Relaxed structures from a DFT study of interstitial O at the (101)[010] symmetric tilt grain boundary in θ-CuAl2

They can include metastable forms and reference structures, such as a clean host or a free molecule. Learned potentials proposed many of the starting structures, and made any amorphous part.

A periodic cell (Al112Cu56O), relaxed in r2SCAN with the first 28 atoms held:
169
Lattice="9.0021 -3.8423 0 6.0014 7.6847 0 0 0 26.5595" pbc="T T T"
Cu 6.043 -1.487 0
Al 4.078 0.1 0
Al 10.079 0.101 0
Al 1.006 0.968 0
Al 7.007 0.969 0
Cu 3.042 2.355 0
Cu 9.043 2.356 0
Al 7.079 3.943 0
Al 13.08 3.943 0
Al 4.006 4.811 0
Al 10.007 4.811 0
Cu 6.042 6.198 0
Al 8.067 -1.391 1.569
Al 5.066 2.451 1.569
Al 11.068 2.452 1.569
Al 8.067 6.294 1.569
Cu 8.968 -3.787 1.955
Cu 5.968 0.055 1.955
Cu 11.969 0.055 1.955
Cu 8.968 3.897 1.955
Cu 8.968 -3.787 24.604
Cu 5.968 0.055 24.604
Cu 11.969 0.055 24.604
Cu 8.968 3.897 24.604
Al 8.067 -1.391 24.991
Al 5.066 2.451 24.991
Al 11.068 2.452 24.991
Al 8.067 6.294 24.991
Al 2.103 1.585 2.365
Al 8.104 1.586 2.365
Al 5.103 5.429 2.365
Al 11.104 5.427 2.367
Al 3.967 0.073 3.505
Al 9.968 0.075 3.502
Al 6.966 3.919 3.505
Al 12.969 3.918 3.504
Cu 9.005 -2.26 3.809
Cu 6.003 1.582 3.812
Cu 12.006 1.583 3.812
Cu 9.003 5.424 3.812
Al 6.957 -0.769 4.173
Al 3.959 3.077 4.173
Al 9.961 3.079 4.175
Al 6.959 6.92 4.172
Al 2.049 1.576 5.364
Al 8.053 1.576 5.36
Al 5.053 5.421 5.367
Al 11.052 5.42 5.365
Cu 3.004 -0.771 5.698
Cu 9.005 -0.775 5.695
Cu 6.007 3.072 5.7
Cu 12.009 3.072 5.699
Al 8.058 -3.117 6.035
Al 5.053 0.728 6.04
Al 11.06 0.727 6.035
Al 8.057 4.571 6.04
Al 6.962 -0.77 7.227
Al 3.962 3.07 7.229
Al 9.968 3.071 7.23
Al 6.961 6.913 7.24
Cu 3.007 0.728 7.574
Cu 9.018 0.725 7.564
Cu 6.016 4.572 7.577
Cu 12.018 4.569 7.576
Al 3.969 -1.618 7.9
Al 9.959 -1.629 7.906
Al 6.968 2.221 7.904
Al 12.978 2.225 7.907
Al 8.06 -3.128 9.111
Al 5.057 0.716 9.091
Al 11.063 0.721 9.079
Al 8.062 4.567 9.101
Cu 9.017 2.215 9.444
Cu 6.016 -1.622 9.453
Cu 3.011 2.217 9.459
Cu 6.017 6.046 9.479
Al 2.047 -0.116 9.773
Al 8.052 -0.122 9.753
Al 5.039 3.723 9.759
Al 11.058 3.727 9.766
Al 3.907 -1.622 10.911
Al 9.905 -1.634 10.912
Al 6.916 2.21 10.887
Al 12.907 2.221 10.923
Cu 6.053 -0.107 11.31
Cu 3.03 3.745 11.304
Cu 9.066 3.75 11.296
Cu 6.052 7.572 11.328
Al 6.953 -2.513 11.697
Al 9.995 1.349 11.672
Al 3.967 1.366 11.705
Al 6.896 5.095 11.759
Al 1.944 -0.161 13.2
Cu 5.992 1.418 13.237
Al 8.152 2.722 13.228
Cu 8.978 -2.418 13.28
Al 5.047 -1.065 13.269
Al 11.036 -1.037 13.271
Al 7.952 -0.168 13.281
Cu 12.024 1.406 13.293
Al 14.084 2.75 13.286
Al 10.987 3.681 13.28
Cu 8.967 5.256 13.278
Al 4.984 3.649 13.525
Al 3.845 1.234 14.824
Al 6.958 -2.489 14.863
Al 9.933 1.342 14.869
Al 7.047 5.258 14.966
Cu 6.033 -0.072 15.231
Cu 9.093 3.757 15.229
Cu 6.039 7.585 15.245
Cu 11.933 -0.072 15.264
O 5.947 3.702 15.307
Al 6.998 2.173 15.548
Al 3.92 -1.601 15.645
Al 9.896 -1.628 15.639
Al 12.838 2.321 15.636
Al 2.051 -0.09 16.808
Al 8.05 -0.112 16.801
Al 11.023 3.784 16.827
Al 4.894 3.902 16.843
Cu 6.013 -1.582 17.105
Cu 3.039 2.241 17.088
Cu 8.973 2.264 17.103
Cu 6.004 6.16 17.163
Al 8.049 -3.062 17.477
Al 5.063 0.759 17.457
Al 11.037 0.766 17.486
Al 8.114 4.639 17.527
Al 3.995 -1.557 18.675
Al 9.978 -1.579 18.663
Al 6.955 2.248 18.659
Al 12.954 2.268 18.666
Cu 3.011 0.77 18.991
Cu 9.003 0.756 18.985
Cu 6.013 4.595 18.971
Cu 12.005 4.608 18.999
Al 6.96 -0.731 19.327
Al 9.959 3.092 19.343
Al 3.943 3.101 19.363
Al 6.963 6.962 19.359
Al 8.042 -3.08 20.535
Al 5.043 0.766 20.525
Al 11.033 0.757 20.536
Al 8.045 4.595 20.532
Cu 3.003 -0.742 20.871
Cu 8.992 -0.742 20.87
Cu 6 3.1 20.861
Cu 12.005 3.098 20.871
Al 2.035 1.6 21.201
Al 8.038 1.6 21.194
Al 5.042 5.441 21.197
Al 11.039 5.44 21.204
Al 6.96 -0.746 22.392
Al 3.959 3.098 22.386
Al 9.956 3.093 22.383
Al 6.959 6.936 22.39
Cu 8.999 -2.243 22.753
Cu 5.996 1.598 22.751
Cu 11.997 1.6 22.755
Cu 8.998 5.439 22.754
Al 3.964 0.088 23.064
Al 9.967 0.089 23.063
Al 6.963 3.931 23.059
Al 12.967 3.931 23.067
Al 2.097 1.59 24.197
Al 8.096 1.591 24.195
Al 5.098 5.432 24.196
Al 11.1 5.432 24.195

A periodic cell (Al112Cu56O), relaxed in r2SCAN with the first 28 atoms held:
169
Lattice="9.0021 -3.8423 0 6.0014 7.6847 0 0 0 26.5595" pbc="T T T"
Cu 6.043 -1.487 0
Al 4.078 0.1 0
Al 10.079 0.101 0
Al 1.006 0.968 0
Al 7.007 0.969 0
Cu 3.042 2.355 0
Cu 9.043 2.356 0
Al 7.079 3.943 0
Al 13.08 3.943 0
Al 4.006 4.811 0
Al 10.007 4.811 0
Cu 6.042 6.198 0
Al 8.067 -1.391 1.569
Al 5.066 2.451 1.569
Al 11.068 2.452 1.569
Al 8.067 6.294 1.569
Cu 8.968 -3.787 1.955
Cu 5.968 0.055 1.955
Cu 11.969 0.055 1.955
Cu 8.968 3.897 1.955
Cu 8.968 -3.787 24.604
Cu 5.968 0.055 24.604
Cu 11.969 0.055 24.604
Cu 8.968 3.897 24.604
Al 8.067 -1.391 24.991
Al 5.066 2.451 24.991
Al 11.068 2.452 24.991
Al 8.067 6.294 24.991
Al 2.098 1.588 2.362
Al 8.095 1.592 2.365
Al 5.097 5.432 2.362
Al 11.097 5.432 2.364
Al 3.962 0.081 3.495
Al 9.958 0.081 3.49
Al 6.961 3.925 3.495
Al 12.959 3.921 3.491
Cu 8.993 -2.254 3.798
Cu 5.993 1.594 3.804
Cu 11.994 1.586 3.801
Cu 8.992 5.431 3.803
Al 6.946 -0.757 4.17
Al 3.948 3.083 4.173
Al 9.946 3.081 4.167
Al 6.953 6.928 4.163
Al 2.039 1.592 5.349
Al 11.032 5.429 5.345
Al 8.038 1.586 5.36
Al 5.037 5.436 5.354
Cu 2.989 -0.758 5.681
Cu 8.991 -0.759 5.676
Cu 5.995 3.088 5.687
Cu 11.991 3.08 5.679
Al 8.032 -3.102 6.018
Al 5.043 0.738 6.021
Al 11.033 0.737 6.02
Al 8.046 4.587 6.029
Al 6.95 -0.772 7.199
Al 3.953 3.093 7.217
Al 9.952 3.084 7.215
Al 6.949 6.935 7.216
Cu 11.985 4.592 7.546
Cu 3.003 0.746 7.554
Cu 9.008 0.738 7.572
Cu 6 4.597 7.558
Al 3.957 -1.59 7.889
Al 9.95 -1.628 7.862
Al 12.956 2.236 7.885
Al 6.96 2.275 7.888
Al 5.028 0.788 9.046
Al 8.024 -3.159 9.05
Al 11.065 0.769 9.068
Al 8.05 4.609 9.085
Cu 2.987 2.279 9.434
Cu 9.007 2.294 9.446
Cu 5.998 -1.601 9.455
Cu 6.016 6.084 9.454
Al 7.829 0.135 9.648
Al 2.015 -0.08 9.725
Al 11.051 3.776 9.737
Al 5.025 3.782 9.759
Al 3.88 -1.56 10.933
Al 12.987 2.288 10.92
Al 10.156 -1.679 11.039
O 8.697 -0.677 10.963
Al 6.87 2.339 10.973
Cu 5.839 0.01 11.26
Cu 9.032 3.824 11.321
Cu 6.043 7.644 11.337
Cu 3.07 3.812 11.351
Al 7.437 -1.923 11.575
Al 10.342 1.762 11.598
Al 7.018 5.267 11.713
Al 3.963 1.453 11.752
Al 5.285 -1.152 13.272
Cu 6.094 1.418 13.289
Cu 12.087 1.515 13.34
Al 8.232 2.697 13.293
Al 14.161 2.816 13.319
Al 5.026 3.712 13.329
Cu 9.071 5.317 13.294
Cu 9.066 -2.383 13.414
Al 11.114 -0.958 13.369
Al 2.019 -0.114 13.361
Al 11.027 3.75 13.646
Al 8.103 -0.11 13.912
Al 4.018 1.406 14.885
Al 7.005 5.208 14.89
Al 7.007 -2.506 14.968
Al 10.085 1.435 14.974
Cu 6.013 -0.059 15.313
Cu 3.11 3.801 15.305
Cu 9.042 3.79 15.287
Cu 6.101 7.607 15.309
Al 3.936 -1.565 15.623
Al 6.94 2.271 15.647
Al 9.955 -1.589 15.726
Al 12.967 2.272 15.693
Al 2.09 -0.094 16.832
Al 8.046 -0.082 16.835
Al 5.089 3.753 16.825
Al 11.057 3.762 16.817
Cu 3.041 2.254 17.141
Cu 9.027 2.254 17.149
Cu 6.046 6.086 17.144
Cu 6.02 -1.598 17.151
Al 8.077 -3.098 17.522
Al 5.072 0.757 17.51
Al 11.086 0.758 17.521
Al 8.08 4.596 17.501
Al 3.981 -1.591 18.683
Al 9.992 -1.591 18.683
Al 6.988 2.252 18.683
Al 12.996 2.253 18.69
Cu 9.022 0.75 19.014
Cu 3.026 0.755 19.017
Cu 6.03 4.595 19.016
Cu 12.017 4.59 19.018
Al 6.971 -0.752 19.366
Al 3.989 3.093 19.355
Al 9.976 3.094 19.362
Al 6.986 6.935 19.359
Al 8.06 -3.099 20.541
Al 5.062 0.749 20.54
Al 11.064 0.742 20.542
Al 8.064 4.59 20.544
Cu 3.017 -0.752 20.884
Cu 9.018 -0.757 20.879
Cu 6.02 3.089 20.883
Cu 12.018 3.085 20.884
Al 2.059 1.592 21.222
Al 8.057 1.59 21.215
Al 5.059 5.432 21.221
Al 11.055 5.431 21.218
Al 6.969 -0.753 22.396
Al 3.97 3.089 22.395
Al 9.969 3.087 22.396
Al 6.97 6.932 22.396
Cu 9.007 -2.25 22.759
Cu 6.007 1.593 22.76
Cu 12.008 1.591 22.761
Cu 9.008 5.436 22.762
Al 3.968 0.089 23.074
Al 9.969 0.085 23.074
Al 6.969 3.93 23.072
Al 12.97 3.925 23.076
Al 2.102 1.587 24.204
Al 8.102 1.588 24.201
Al 5.105 5.429 24.202
Al 11.103 5.431 24.201

A periodic cell (Al112Cu56O), relaxed in r2SCAN with the first 28 atoms held:
169
Lattice="9.0021 -3.8423 0 6.0014 7.6847 0 0 0 26.5595" pbc="T T T"
Cu 6.043 -1.487 0
Al 4.078 0.1 0
Al 10.079 0.101 0
Al 1.006 0.968 0
Al 7.007 0.969 0
Cu 3.042 2.355 0
Cu 9.043 2.356 0
Al 7.079 3.943 0
Al 13.08 3.943 0
Al 4.006 4.811 0
Al 10.007 4.811 0
Cu 6.042 6.198 0
Al 8.067 -1.391 1.569
Al 5.066 2.451 1.569
Al 11.068 2.452 1.569
Al 8.067 6.294 1.569
Cu 8.968 -3.787 1.955
Cu 5.968 0.055 1.955
Cu 11.969 0.055 1.955
Cu 8.968 3.897 1.955
Cu 8.968 -3.787 24.604
Cu 5.968 0.055 24.604
Cu 11.969 0.055 24.604
Cu 8.968 3.897 24.604
Al 8.067 -1.391 24.991
Al 5.066 2.451 24.991
Al 11.068 2.452 24.991
Al 8.067 6.294 24.991
Al 2.1 1.591 2.368
Al 8.103 1.59 2.364
Al 5.1 5.434 2.363
Al 11.102 5.433 2.368
Al 3.967 0.085 3.504
Al 9.972 0.086 3.502
Al 6.97 3.927 3.497
Al 12.973 3.928 3.507
Cu 9.004 -2.25 3.807
Cu 6 1.597 3.802
Cu 12.007 1.596 3.809
Cu 9.002 5.438 3.807
Al 6.957 -0.755 4.167
Al 3.961 3.094 4.177
Al 9.967 3.095 4.171
Al 6.96 6.933 4.176
Al 8.048 1.601 5.339
Al 2.053 1.599 5.364
Al 5.054 5.439 5.359
Al 11.046 5.438 5.361
Cu 9.009 -0.754 5.693
Cu 2.999 -0.745 5.7
Cu 6.01 3.093 5.692
Cu 12.009 3.088 5.702
Al 8.06 -3.101 6.033
Al 11.069 0.743 6.034
Al 5.035 0.765 6.024
Al 8.061 4.598 6.036
Al 6.918 -0.753 7.146
Al 3.974 3.103 7.243
Al 9.971 3.104 7.234
Al 6.973 6.956 7.234
Cu 9.025 0.782 7.525
Cu 3.017 0.773 7.588
Cu 6.03 4.606 7.567
Cu 12.02 4.597 7.575
Al 3.959 -1.588 7.899
Al 9.973 -1.574 7.907
Al 6.969 2.256 7.896
Al 12.996 2.257 7.904
Al 8.058 -3.08 9.108
Al 5.038 0.756 9.124
Al 11.104 0.765 9.091
Al 8.07 4.581 9.107
Cu 5.985 -1.608 9.46
Cu 9.039 2.226 9.466
Cu 3.002 2.27 9.504
Cu 6.051 6.117 9.457
Al 7.862 0.004 9.563
Al 5.127 3.758 9.735
Al 2.08 -0.094 9.779
Al 11.067 3.753 9.77
Al 9.831 -1.585 10.791
Al 3.921 -1.605 10.947
Al 6.944 2.242 10.947
Al 12.972 2.268 10.907
Cu 6.072 -0.092 11.333
Cu 9.064 3.762 11.338
Cu 6.071 7.645 11.339
Cu 3.279 3.784 11.351
Al 10.173 1.515 11.639
Al 7.006 5.228 11.699
Al 6.907 -2.541 11.751
Al 3.951 1.371 11.761
O 9.461 -0.179 12.042
Al 10.95 -0.924 13.215
Al 5.047 -1.001 13.305
Al 1.984 -0.117 13.348
Cu 6.048 1.433 13.289
Cu 12.031 1.466 13.304
Al 14.126 2.732 13.301
Al 8.106 2.802 13.325
Cu 9 5.292 13.308
Cu 8.946 -2.532 13.375
Al 8.024 -0.171 13.351
Al 4.991 3.69 13.396
Al 10.963 3.712 13.389
Al 6.958 -2.479 14.896
Al 3.964 1.356 14.858
Al 9.952 1.382 14.905
Al 6.976 5.184 14.899
Cu 3.033 3.741 15.23
Cu 6.042 -0.075 15.281
Cu 9.052 3.789 15.289
Cu 6.034 7.556 15.308
Al 9.901 -1.616 15.587
Al 12.905 2.225 15.647
Al 3.919 -1.59 15.669
Al 6.908 2.245 15.676
Al 2.037 -0.104 16.807
Al 8.057 -0.111 16.807
Al 5.027 3.738 16.798
Al 11.053 3.746 16.804
Cu 6.016 -1.605 17.126
Cu 2.987 2.23 17.094
Cu 9.009 2.232 17.121
Cu 6.003 6.056 17.138
Al 8.056 -3.108 17.489
Al 5.039 0.744 17.473
Al 11.052 0.729 17.463
Al 8.058 4.581 17.501
Al 3.965 -1.599 18.672
Al 9.963 -1.6 18.661
Al 6.962 2.228 18.668
Al 12.956 2.229 18.673
Cu 3.001 0.745 18.99
Cu 9.01 0.741 19.002
Cu 5.998 4.576 19.003
Cu 12.006 4.582 19.001
Al 6.967 -0.758 19.343
Al 3.956 3.077 19.329
Al 9.959 3.087 19.343
Al 6.96 6.921 19.347
Al 8.048 -3.103 20.53
Al 5.048 0.735 20.522
Al 11.051 0.738 20.529
Al 8.046 4.581 20.534
Cu 3 -0.757 20.871
Cu 9.008 -0.761 20.874
Cu 6.001 3.078 20.87
Cu 12.002 3.081 20.873
Al 2.046 1.589 21.202
Al 8.044 1.582 21.204
Al 5.044 5.425 21.208
Al 11.047 5.431 21.206
Al 6.96 -0.759 22.39
Al 3.96 3.081 22.393
Al 9.959 3.084 22.391
Al 6.958 6.925 22.387
Cu 9 -2.254 22.755
Cu 5.999 1.585 22.751
Cu 12 1.586 22.753
Cu 9.001 5.432 22.755
Al 3.964 0.082 23.063
Al 9.964 0.081 23.067
Al 6.964 3.922 23.062
Al 12.965 3.92 23.067
Al 2.1 1.586 24.199
Al 8.098 1.589 24.196
Al 5.101 5.427 24.195
Al 11.103 5.428 24.199

A periodic cell (Al112Cu56O), relaxed in r2SCAN with the first 28 atoms held:
169
Lattice="9.0021 -3.8423 0 6.0014 7.6847 0 0 0 26.5595" pbc="T T T"
Cu 6.043 -1.487 0
Al 4.078 0.1 0
Al 10.079 0.101 0
Al 1.006 0.968 0
Al 7.007 0.969 0
Cu 3.042 2.355 0
Cu 9.043 2.356 0
Al 7.079 3.943 0
Al 13.08 3.943 0
Al 4.006 4.811 0
Al 10.007 4.811 0
Cu 6.042 6.198 0
Al 8.067 -1.391 1.569
Al 5.066 2.451 1.569
Al 11.068 2.452 1.569
Al 8.067 6.294 1.569
Cu 8.968 -3.787 1.955
Cu 5.968 0.055 1.955
Cu 11.969 0.055 1.955
Cu 8.968 3.897 1.955
Cu 8.968 -3.787 24.604
Cu 5.968 0.055 24.604
Cu 11.969 0.055 24.604
Cu 8.968 3.897 24.604
Al 8.067 -1.391 24.991
Al 5.066 2.451 24.991
Al 11.068 2.452 24.991
Al 8.067 6.294 24.991
Al 2.1 1.593 2.365
Al 8.109 1.587 2.362
Al 5.099 5.434 2.364
Al 11.106 5.431 2.368
Al 3.969 0.087 3.501
Al 9.97 0.084 3.511
Al 6.971 3.926 3.5
Al 12.976 3.928 3.503
Cu 9.008 -2.246 3.813
Cu 6.008 1.596 3.803
Cu 12.005 1.592 3.814
Cu 9.002 5.439 3.805
Al 6.967 -0.752 4.168
Al 3.97 3.091 4.162
Al 9.969 3.096 4.169
Al 6.961 6.935 4.176
Al 2.063 1.587 5.342
Al 8.052 1.604 5.344
Al 5.055 5.435 5.366
Al 11.048 5.434 5.368
Cu 3.002 -0.758 5.699
Cu 9.007 -0.769 5.723
Cu 6.005 3.091 5.696
Cu 12.015 3.097 5.699
Al 8.07 -3.11 6.033
Al 5.009 0.776 6.015
Al 11.071 0.754 6.037
Al 8.062 4.585 6.034
Al 6.881 -0.717 7.145
Al 3.975 3.099 7.242
Al 9.979 3.113 7.239
Al 6.963 6.923 7.232
Cu 9.021 0.806 7.525
Cu 2.98 0.746 7.592
Cu 6.031 4.585 7.581
Cu 12.054 4.601 7.587
Al 3.95 -1.615 7.902
Al 10.093 -1.471 7.876
Al 6.969 2.239 7.9
Al 13.003 2.244 7.881
Al 5.073 0.728 9.104
Al 11.132 0.806 9.087
Al 8.058 4.557 9.121
Al 7.911 -3.182 9.282
O 8.993 -1.618 9.44
Cu 5.942 -1.616 9.474
Cu 3.089 2.217 9.474
Cu 9.025 2.188 9.488
Cu 6.018 6.092 9.463
Al 7.912 -0.048 9.615
Al 2.127 -0.211 9.795
Al 11.037 3.724 9.781
Al 5.062 3.755 9.786
Al 6.911 2.23 10.942
Al 12.912 2.208 10.947
Al 10.093 -1.827 10.972
Al 3.932 -1.666 10.965
Cu 6.107 -0.12 11.347
Cu 2.994 3.749 11.319
Cu 9.04 3.735 11.347
Cu 6.068 7.512 11.387
Al 3.965 1.358 11.726
Al 9.941 1.382 11.749
Al 6.935 5.154 11.734
Al 6.846 -2.561 11.817
Cu 8.957 -2.402 13.262
Al 10.964 -0.956 13.303
Al 4.96 -0.949 13.305
Al 1.937 -0.137 13.336
Al 7.931 -0.139 13.322
Cu 11.965 1.441 13.3
Cu 5.967 1.452 13.293
Al 8 2.842 13.306
Al 14.03 2.773 13.321
Al 4.923 3.693 13.321
Al 10.918 3.696 13.342
Cu 8.964 5.289 13.31
Al 6.943 -2.49 14.861
Al 9.93 1.345 14.871
Al 3.937 1.359 14.869
Al 6.943 5.184 14.885
Cu 6.045 -0.086 15.258
Cu 9.045 3.75 15.261
Cu 3.037 3.752 15.262
Cu 6.04 7.593 15.255
Al 3.918 -1.626 15.67
Al 9.906 -1.632 15.657
Al 6.906 2.224 15.668
Al 12.903 2.227 15.673
Al 2.046 -0.118 16.795
Al 8.05 -0.118 16.798
Al 5.04 3.734 16.804
Al 11.044 3.732 16.806
Cu 6.014 -1.62 17.108
Cu 3.003 2.221 17.11
Cu 9.01 2.219 17.111
Cu 6.01 6.065 17.116
Al 8.05 -3.116 17.467
Al 5.044 0.725 17.47
Al 11.049 0.727 17.477
Al 8.053 4.569 17.481
Al 3.966 -1.618 18.661
Al 9.963 -1.617 18.664
Al 6.961 2.225 18.663
Al 12.964 2.225 18.665
Cu 3.004 0.728 18.991
Cu 9.004 0.729 18.994
Cu 6.006 4.571 18.995
Cu 12.012 4.573 18.994
Al 6.961 -0.769 19.334
Al 3.959 3.071 19.338
Al 9.962 3.072 19.336
Al 6.961 6.916 19.339
Al 8.048 -3.112 20.529
Al 5.046 0.732 20.525
Al 11.049 0.73 20.524
Al 8.048 4.571 20.528
Cu 3.002 -0.769 20.869
Cu 9.003 -0.769 20.869
Cu 6.002 3.073 20.87
Cu 12.003 3.074 20.869
Al 2.043 1.577 21.198
Al 8.045 1.577 21.2
Al 5.044 5.418 21.201
Al 11.047 5.421 21.2
Al 6.958 -0.766 22.39
Al 3.958 3.076 22.39
Al 9.96 3.08 22.388
Al 6.958 6.921 22.386
Cu 8.999 -2.26 22.752
Cu 5.998 1.581 22.75
Cu 11.999 1.582 22.75
Cu 8.998 5.426 22.752
Al 3.961 0.077 23.064
Al 9.964 0.076 23.062
Al 6.961 3.918 23.062
Al 12.964 3.917 23.064
Al 2.097 1.586 24.197
Al 8.098 1.586 24.194
Al 5.099 5.427 24.197
Al 11.1 5.428 24.197

A periodic cell (Al112Cu56O), relaxed in r2SCAN with the first 28 atoms held:
169
Lattice="9.0021 -3.8423 0 6.0014 7.6847 0 0 0 26.5595" pbc="T T T"
Cu 6.043 -1.487 0
Al 4.078 0.1 0
Al 10.079 0.101 0
Al 1.006 0.968 0
Al 7.007 0.969 0
Cu 3.042 2.355 0
Cu 9.043 2.356 0
Al 7.079 3.943 0
Al 13.08 3.943 0
Al 4.006 4.811 0
Al 10.007 4.811 0
Cu 6.042 6.198 0
Al 8.067 -1.391 1.569
Al 5.066 2.451 1.569
Al 11.068 2.452 1.569
Al 8.067 6.294 1.569
Cu 8.968 -3.787 1.955
Cu 5.968 0.055 1.955
Cu 11.969 0.055 1.955
Cu 8.968 3.897 1.955
Cu 8.968 -3.787 24.604
Cu 5.968 0.055 24.604
Cu 11.969 0.055 24.604
Cu 8.968 3.897 24.604
Al 8.067 -1.391 24.991
Al 5.066 2.451 24.991
Al 11.068 2.452 24.991
Al 8.067 6.294 24.991
Al 2.099 1.589 2.368
Al 8.101 1.59 2.369
Al 5.098 5.431 2.367
Al 11.102 5.43 2.368
Al 3.966 0.081 3.505
Al 9.967 0.082 3.509
Al 6.966 3.923 3.504
Al 12.969 3.923 3.505
Cu 9.002 -2.253 3.813
Cu 6.004 1.589 3.815
Cu 12.002 1.588 3.816
Cu 9.001 5.431 3.812
Al 6.959 -0.758 4.178
Al 3.959 3.083 4.176
Al 9.957 3.084 4.177
Al 6.957 6.926 4.177
Al 2.047 1.59 5.363
Al 8.051 1.589 5.375
Al 5.049 5.431 5.369
Al 11.05 5.429 5.366
Cu 3.004 -0.762 5.699
Cu 9.005 -0.759 5.705
Cu 6.005 3.084 5.702
Cu 12.003 3.083 5.701
Al 8.048 -3.101 6.039
Al 5.055 0.742 6.04
Al 11.052 0.742 6.046
Al 8.057 4.579 6.039
Al 6.962 -0.756 7.236
Al 3.965 3.09 7.233
Al 6.961 6.932 7.23
Al 9.959 3.083 7.254
Cu 3.01 0.747 7.567
Cu 9.013 0.748 7.588
Cu 6.016 4.586 7.577
Cu 12.008 4.583 7.578
Al 3.961 -1.605 7.907
Al 9.968 -1.602 7.912
Al 6.975 2.243 7.92
Al 12.972 2.243 7.905
Al 8.055 -3.094 9.106
Al 5.061 0.736 9.089
Al 11.064 0.741 9.097
Al 8.057 4.583 9.107
Cu 6.006 -1.605 9.462
Cu 3.017 2.244 9.452
Cu 9.013 2.221 9.509
Cu 6.011 6.085 9.454
Al 2.044 -0.085 9.759
Al 8.044 -0.112 9.766
Al 11.051 3.747 9.783
Al 5.033 3.761 9.77
Al 3.903 -1.599 10.898
Al 9.923 -1.601 10.917
Al 12.932 2.245 10.916
Al 6.877 2.267 10.915
Cu 6.056 -0.076 11.333
Cu 3.021 3.776 11.332
Cu 9.036 3.785 11.331
Cu 6.064 7.613 11.315
Al 6.949 -2.486 11.695
Al 3.968 1.369 11.65
Al 10.055 1.463 11.726
Al 6.958 5.225 11.693
Cu 8.993 -2.37 13.283
Al 4.963 -0.969 13.284
Al 7.743 -0.275 13.293
Al 1.935 -0.14 13.309
O 8.995 1.071 13.288
Cu 5.917 1.48 13.285
Cu 12.053 1.482 13.283
Al 2.162 2.683 13.282
Al 7.995 2.828 13.285
Al 14.065 2.86 13.282
Al 4.964 3.736 13.303
Al 10.979 3.756 13.292
Cu 8.97 5.303 13.286
Al 10.056 1.46 14.844
Al 6.945 -2.493 14.874
Al 3.961 1.359 14.918
Al 6.952 5.216 14.878
Cu 6.053 -0.074 15.239
Cu 3.018 3.776 15.236
Cu 9.035 3.785 15.241
Cu 6.056 7.612 15.255
Al 9.923 -1.6 15.642
Al 12.933 2.248 15.645
Al 3.903 -1.596 15.668
Al 6.877 2.269 15.654
Al 2.042 -0.083 16.799
Al 8.046 -0.116 16.794
Al 11.05 3.749 16.783
Al 5.031 3.762 16.792
Cu 6.006 -1.603 17.106
Cu 3.015 2.245 17.113
Cu 9.013 2.221 17.06
Cu 6.01 6.086 17.112
Al 8.05 -3.095 17.462
Al 5.058 0.739 17.479
Al 11.061 0.74 17.47
Al 8.054 4.584 17.462
Al 6.976 2.245 18.646
Al 3.965 -1.604 18.659
Al 9.969 -1.601 18.655
Al 12.975 2.245 18.662
Cu 3.007 0.746 18.994
Cu 9.012 0.747 18.974
Cu 6.013 4.586 18.987
Cu 12.006 4.582 18.987
Al 6.964 -0.756 19.328
Al 3.969 3.084 19.332
Al 9.96 3.084 19.315
Al 6.965 6.93 19.331
Al 8.046 -3.099 20.523
Al 5.052 0.741 20.52
Al 11.048 0.743 20.518
Al 8.055 4.579 20.522
Cu 3.004 -0.76 20.863
Cu 9.005 -0.758 20.859
Cu 6.005 3.084 20.862
Cu 12.003 3.084 20.864
Al 2.044 1.589 21.199
Al 8.047 1.586 21.187
Al 5.048 5.432 21.195
Al 11.046 5.428 21.196
Al 6.961 -0.757 22.382
Al 3.963 3.084 22.389
Al 9.959 3.084 22.384
Al 6.959 6.927 22.384
Cu 9 -2.253 22.748
Cu 6.003 1.588 22.746
Cu 12.001 1.587 22.746
Cu 9.001 5.431 22.749
Al 3.967 0.081 23.056
Al 9.967 0.079 23.056
Al 6.965 3.924 23.059
Al 12.966 3.923 23.062
Al 2.1 1.586 24.194
Al 8.101 1.586 24.194
Al 5.101 5.427 24.194
Al 11.101 5.429 24.196
